Relaxed structures: Fm-3m Rh(100) on I41/a SrZnF4(001)

4 cells of Rh(100) on 1 of SrZnF4(001), with [01-1] along [100]; the film is strained by +1.1% and +1.1% in the plane and −0.9% along its normal. The learned potential PET-MAD placed the film on the substrate, for up to three pairs of terminations. DFT then relaxed up to 6 Å on each side of the interface, with the rest of the substrate held and the rest of the film rigid, and the same atoms of each slab alone.

The interface (F28Rh28Sr7Zn7), relaxed in r2SCAN+rVV10:
70
Lattice="5.4266 0 0 0 5.4266 0 0 0 46.08" pbc="T T F"
F 4.369 1.279 6.827
F 1.059 4.148 6.828
Zn 5.425 0 7.725
Sr 2.713 2.712 7.781
F 1.378 0.928 8.725
F 4.059 4.487 8.733
F 4.037 1.826 9.694
F 1.401 3.589 9.699
Zn 0 2.714 10.67
Sr 2.713 5.425 10.655
F 0.899 1.335 11.656
F 4.529 4.092 11.657
F 3.623 1.348 12.557
F 1.803 4.079 12.557
Sr 0 0 13.559
Zn 2.713 2.713 13.559
F 1.348 1.803 14.562
F 4.079 3.623 14.562
F 4.079 0.91 15.444
F 1.348 4.517 15.444
Zn 2.713 0 16.447
Sr 0 2.713 16.447
F 1.803 1.366 17.449
F 3.623 4.061 17.449
F 4.517 1.366 18.332
F 0.91 4.061 18.332
Zn 0 0 19.334
Sr 2.713 2.713 19.334
F 1.366 0.91 20.337
F 4.061 4.517 20.337
F 4.053 1.808 21.224
F 1.385 3.617 21.239
Sr 2.716 0.004 22.229
Zn 5.424 2.713 22.209
F 0.902 1.347 23.204
F 4.551 4.104 23.2
F 3.628 1.322 24.136
F 1.848 4.157 24.189
Sr 0.003 0.017 25.129
Zn 2.749 2.732 25.105
F 4.247 3.541 25.945
F 1.324 1.815 25.954
Rh 1.417 1.336 28.152
Rh 4.118 1.333 28.217
Rh 1.417 4.078 28.215
Rh 4.117 4.079 28.151
Rh 0.055 2.707 29.976
Rh 2.767 2.707 29.994
Rh 0.054 5.421 29.983
Rh 2.769 5.418 29.972
Rh 4.123 1.343 31.852
Rh 1.409 1.356 31.861
Rh 1.411 4.071 31.853
Rh 4.126 4.057 31.862
Rh 0.054 2.707 33.731
Rh 2.767 2.707 33.731
Rh 0.054 5.421 33.731
Rh 2.767 5.421 33.731
Rh 1.411 1.351 35.608
Rh 4.125 1.351 35.608
Rh 1.411 4.064 35.608
Rh 4.125 4.064 35.608
Rh 0.055 2.705 37.485
Rh 2.768 2.705 37.485
Rh 0.055 5.419 37.485
Rh 2.768 5.419 37.485
Rh 1.415 1.348 39.264
Rh 4.129 1.348 39.264
Rh 1.415 4.061 39.264
Rh 4.129 4.061 39.264

The strained slab of Fm-3m Rh(100) alone (Rh28), relaxed in r2SCAN+rVV10:
28
Lattice="5.4266 0 0 0 5.4266 0 0 0 25.6" pbc="T T F"
Rh 1.411 1.358 7.268
Rh 4.124 1.358 7.268
Rh 1.411 4.072 7.268
Rh 4.124 4.072 7.268
Rh 0.051 0.003 9.047
Rh 2.764 0.003 9.047
Rh 0.051 2.716 9.047
Rh 2.764 2.716 9.047
Rh 1.406 1.361 10.924
Rh 4.12 1.361 10.924
Rh 1.406 4.074 10.924
Rh 4.12 4.074 10.924
Rh 0.05 0.005 12.799
Rh 2.763 0.005 12.799
Rh 0.05 2.718 12.799
Rh 2.763 2.718 12.799
Rh 1.407 1.361 14.676
Rh 4.12 1.361 14.676
Rh 1.407 4.075 14.676
Rh 4.12 4.075 14.676
Rh 0.051 0.003 16.553
Rh 2.764 0.003 16.553
Rh 0.051 2.716 16.553
Rh 2.764 2.716 16.553
Rh 1.411 1.358 18.332
Rh 4.124 1.358 18.332
Rh 1.411 4.072 18.332
Rh 4.124 4.072 18.332
